Relaxed crystal structures

DyAl3 (P63/mmc), relaxed in r2SCAN:
{"group": "P6_3/mmc", "cell": {"a": 6.084, "c": 9.511}, "sites": [["Dy", "2a", 0, 0, 0], ["Dy", "2c", "1/3", "2/3", 0.25], ["Al", "6g", 0.5, 0, 0], ["Al", "6h", 0.8167, 0.6334, 0.25]]}

Ce3Al (P63/mmc), relaxed in r2SCAN:
{"group": "P6_3/mmc", "cell": {"a": 6.764, "c": 5.335}, "sites": [["Ce", "6h", 0.8164, 0.6328, 0.25], ["Al", "2c", "1/3", "2/3", 0.25]]}

Co2Al5 (P63/mmc), relaxed in r2SCAN:
{"group": "P6_3/mmc", "cell": {"a": 7.613, "c": 7.52}, "sites": [["Co", "2c", "1/3", "2/3", 0.25], ["Co", "6h", 0.8731, 0.7462, 0.25], ["Al", "2a", 0, 0, 0], ["Al", "6h", 0.5318, 0.0636, 0.25], ["Al", "12k", 0.1938, 0.3876, 0.061]]}

DyZnAl (P63/mmc), relaxed in r2SCAN:
{"group": "P6_3/mmc", "cell": {"a": 4.432, "c": 7.213}, "sites": [["Dy", "2a", 0, 0, 0], ["Zn", "2c", "1/3", "2/3", 0.25], ["Al", "2d", "1/3", "2/3", 0.75]]}

MgZnSi (P63/mmc), relaxed in r2SCAN:
{"group": "P6_3/mmc", "cell": {"a": 4.076, "c": 7.43}, "sites": [["Mg", "2a", 0, 0, 0], ["Zn", "2c", "1/3", "2/3", 0.25], ["Si", "2d", "1/3", "2/3", 0.75]]}

Rh2Al5 (P63/mmc), relaxed in r2SCAN:
{"group": "P6_3/mmc", "cell": {"a": 7.898, "c": 7.838}, "sites": [["Rh", "2c", "1/3", "2/3", 0.25], ["Rh", "6h", 0.8703, 0.7406, 0.25], ["Al", "2a", 0, 0, 0], ["Al", "6h", 0.5282, 0.0564, 0.25], ["Al", "12k", 0.192, 0.384, 0.0596]]}

ScZnAl (P63/mmc), relaxed in r2SCAN:
{"group": "P6_3/mmc", "cell": {"a": 4.366, "c": 6.418}, "sites": [["Sc", "2a", 0, 0, 0], ["Zn", "2c", "1/3", "2/3", 0.25], ["Al", "2d", "1/3", "2/3", 0.75]]}
